Relaxed structures: 4H SiC(11-20) on P4/mbm RbAlF4(001)

1 cell of SiC(11-20) on 2 of RbAlF4(001), with [1-100] along [100]; the film is strained by +0.9% and −4.7% in the plane and +1.2% along its normal. The learned potential PET-MAD placed the film on the substrate, for up to three pairs of terminations. DFT then relaxed up to 6 Å on each side of the interface, with the rest of the substrate held and the rest of the film rigid, and the same atoms of each slab alone.

The interface (12 Al, 48 C, 48 F, 12 Rb and 48 Si atoms), relaxed in r2SCAN+rVV10:
168
Lattice="5.0745 0 0 0 10.149 0 0 0 51.2" pbc="T T F"
Rb 5.069 2.533 6.79
Rb 5.069 7.608 6.79
F 2.532 2.54 7.588
F 5.064 5.07 7.588
F 2.532 7.615 7.588
F 5.064 10.145 7.588
Al 5.068 -0.001 9.357
F 1.499 1.03 9.356
F 4.051 1.52 9.353
Al 2.531 2.537 9.357
F 1.009 3.552 9.356
F 3.562 4.043 9.367
Al 5.068 5.074 9.357
F 1.499 6.105 9.356
F 4.051 6.595 9.353
Al 2.531 7.612 9.357
F 1.009 8.627 9.356
F 3.562 9.117 9.367
F 5.071 0.003 11.118
F 2.53 2.534 11.119
F 5.071 5.077 11.118
F 2.53 7.608 11.119
Rb 2.537 0 12.505
Rb 0 2.537 12.505
Rb 2.537 5.074 12.505
Rb 0 7.612 12.505
F 0 0 13.86
F 2.537 2.537 13.86
F 0 5.074 13.86
F 2.537 7.612 13.86
Al 0 0 15.622
F 1.515 1.022 15.622
F 4.053 1.515 15.622
Al 2.537 2.537 15.622
F 1.022 3.559 15.622
F 3.559 4.053 15.622
Al 0 5.074 15.622
F 1.515 6.096 15.622
F 4.053 6.59 15.622
Al 2.537 7.612 15.622
F 1.022 8.634 15.622
F 3.559 9.127 15.622
F 0 0 17.384
F 2.537 2.537 17.384
F 0 5.074 17.384
F 2.537 7.612 17.384
Rb 2.537 0 18.738
Rb 0 2.537 18.738
Rb 2.537 5.074 18.738
Rb 0 7.612 18.738
F 2.5 2.588 20.107
F 0.038 5.026 20.105
F 2.496 7.664 20.105
F 0.04 10.101 20.107
F 4.055 1.52 21.765
F 1.539 6.102 21.846
F 4.062 6.595 21.761
Al 0.007 0.016 21.868
F 1.532 1.026 21.851
Al 2.551 2.546 21.867
F 1.052 3.59 21.942
F 3.571 4.069 21.879
Al 0.014 5.091 21.866
Al 2.555 7.62 21.865
F 3.567 9.144 21.867
F 1.054 8.666 21.954
F 5.035 0.093 23.633
F 2.599 2.491 23.629
F 5.062 5.171 23.631
F 2.623 7.563 23.627
Rb 2.532 5.028 24.384
Rb 2.49 10.097 24.378
C 0.024 3.626 27.187
C 0.028 8.7 27.186
C 1.766 1.114 27.283
C 3.358 6.188 27.281
Si 0.207 0.297 27.431
Si 4.916 5.371 27.43
Si 1.593 2.852 27.462
Si 3.534 7.926 27.459
Si 4.304 2.964 28.741
Si 0.822 8.039 28.741
Si 2.593 0.43 28.782
C 4.308 1.075 28.792
C 2.586 3.622 28.805
Si 2.533 5.505 28.781
C 0.817 6.149 28.791
C 2.541 8.696 28.804
Si 0.055 0.413 30.376
C 1.782 1.059 30.37
Si 1.754 2.953 30.378
C 0.026 3.598 30.354
Si 5.071 5.487 30.375
C 3.344 6.133 30.369
Si 3.372 8.028 30.377
C 0.026 8.673 30.353
Si 2.583 0.419 31.924
C 4.308 1.062 31.922
Si 4.292 2.957 31.916
C 2.568 3.605 31.926
Si 2.543 5.493 31.924
C 0.819 6.136 31.921
Si 0.834 8.031 31.915
C 2.557 8.68 31.925
Si 0.044 0.416 33.479
C 1.769 1.059 33.479
Si 1.75 2.953 33.479
C 0.026 3.604 33.479
Si 0.009 5.491 33.479
C 3.359 6.134 33.479
Si 3.376 8.028 33.478
C 0.025 8.678 33.478
Si 2.582 0.416 35.035
C 4.306 1.059 35.035
Si 4.287 2.953 35.035
C 2.563 3.604 35.035
Si 2.546 5.491 35.035
C 0.822 6.134 35.035
Si 0.838 8.028 35.034
C 2.562 8.678 35.034
Si 0.044 0.416 36.591
C 1.769 1.059 36.591
Si 1.75 2.953 36.591
C 0.026 3.604 36.591
Si 0.009 5.491 36.591
C 3.359 6.134 36.591
Si 3.376 8.028 36.59
C 0.025 8.678 36.59
Si 2.582 0.416 38.147
C 4.306 1.059 38.147
Si 4.287 2.953 38.147
C 2.563 3.604 38.147
Si 2.546 5.491 38.147
C 0.822 6.134 38.147
Si 0.838 8.028 38.146
C 2.562 8.678 38.146
Si 0.049 0.418 39.7
C 1.775 1.062 39.701
Si 1.756 2.954 39.706
C 0.031 3.607 39.697
Si 0.004 5.492 39.7
C 3.353 6.136 39.7
Si 3.37 8.028 39.705
C 0.02 8.681 39.697
Si 2.598 0.413 41.241
Si 4.296 2.951 41.238
Si 2.53 5.488 41.24
Si 0.83 8.024 41.238
C 4.324 1.059 41.258
C 2.568 3.601 41.266
C 0.803 6.132 41.257
C 2.557 8.675 41.265
Si 0.068 0.424 42.845
C 1.778 1.072 42.82
C 0.056 3.62 42.815
Si 5.058 5.499 42.844
C 3.348 6.148 42.818
C 5.069 8.694 42.817
Si 1.77 2.957 42.865
Si 3.355 8.034 42.865
Si 4.131 2.838 44.142
Si 0.997 7.913 44.145
Si 2.766 0.28 44.164
Si 2.36 5.355 44.16
C 4.316 1.103 44.34
C 0.811 6.178 44.336
C 2.583 3.625 44.407
C 2.545 8.699 44.41

The strained slab of 4H SiC(11-20) alone (48 C and 48 Si atoms), relaxed in r2SCAN+rVV10:
96
Lattice="5.0745 0 0 0 10.149 0 0 0 30.24" pbc="T T F"
C 0.028 3.632 6.498
C 0.029 8.707 6.497
C 1.772 1.125 6.58
C 3.359 6.2 6.581
Si 0.218 0.303 6.744
Si 4.914 5.377 6.744
Si 1.597 2.862 6.777
Si 3.535 7.937 6.776
Si 2.596 0.44 8.084
C 4.313 1.08 8.101
Si 4.307 2.97 8.051
C 2.59 3.63 8.117
Si 2.535 5.514 8.085
C 0.819 6.154 8.101
Si 0.825 8.045 8.05
C 2.542 8.705 8.116
Si 0.059 0.42 9.684
C 1.786 1.066 9.676
Si 1.757 2.961 9.687
C 0.03 3.605 9.663
Si 5.073 5.495 9.684
C 3.346 6.141 9.676
Si 3.374 8.036 9.686
C 0.027 8.68 9.662
Si 2.587 0.427 11.231
C 4.311 1.069 11.23
Si 4.295 2.965 11.224
C 2.571 3.613 11.235
Si 2.546 5.501 11.232
C 0.821 6.144 11.229
Si 0.836 8.039 11.223
C 2.56 8.688 11.234
Si 0.047 0.424 12.786
C 1.771 1.067 12.787
Si 1.752 2.961 12.787
C 0.028 3.612 12.787
Si 0.011 5.499 12.786
C 3.361 6.142 12.786
Si 3.378 8.037 12.785
C 0.027 8.687 12.785
Si 2.584 0.424 14.342
C 4.309 1.067 14.343
Si 4.29 2.961 14.343
C 2.565 3.612 14.343
Si 2.549 5.499 14.342
C 0.824 6.142 14.342
Si 0.841 8.037 14.341
C 2.564 8.687 14.341
Si 0.047 0.424 15.898
C 1.771 1.067 15.899
Si 1.752 2.961 15.899
C 0.028 3.612 15.899
Si 0.011 5.499 15.898
C 3.361 6.142 15.898
Si 3.378 8.037 15.897
C 0.027 8.687 15.897
Si 2.584 0.424 17.454
C 4.309 1.067 17.454
Si 4.29 2.961 17.455
C 2.565 3.612 17.455
Si 2.549 5.499 17.454
C 0.824 6.142 17.454
Si 0.841 8.037 17.453
C 2.564 8.687 17.453
Si 0.052 0.426 19.008
C 1.777 1.07 19.008
Si 1.759 2.962 19.014
C 0.034 3.615 19.004
Si 0.006 5.5 19.007
C 3.355 6.144 19.007
Si 3.373 8.037 19.012
C 0.023 8.689 19.004
Si 2.6 0.421 20.548
Si 4.299 2.959 20.545
Si 2.533 5.496 20.548
Si 0.832 8.032 20.546
C 4.327 1.067 20.565
C 2.57 3.609 20.574
C 0.805 6.14 20.564
C 2.56 8.684 20.572
C 1.781 1.08 22.127
C 0.059 3.628 22.123
C 3.351 6.156 22.125
C 5.072 8.702 22.124
Si 0.07 0.432 22.152
Si 1.772 2.965 22.172
Si 5.061 5.507 22.151
Si 3.357 8.042 22.172
Si 4.133 2.846 23.45
Si 2.769 0.288 23.471
Si 2.363 5.363 23.467
Si 0.999 7.921 23.452
C 4.319 1.112 23.647
C 0.814 6.187 23.643
C 2.585 3.633 23.715
C 2.547 8.707 23.717
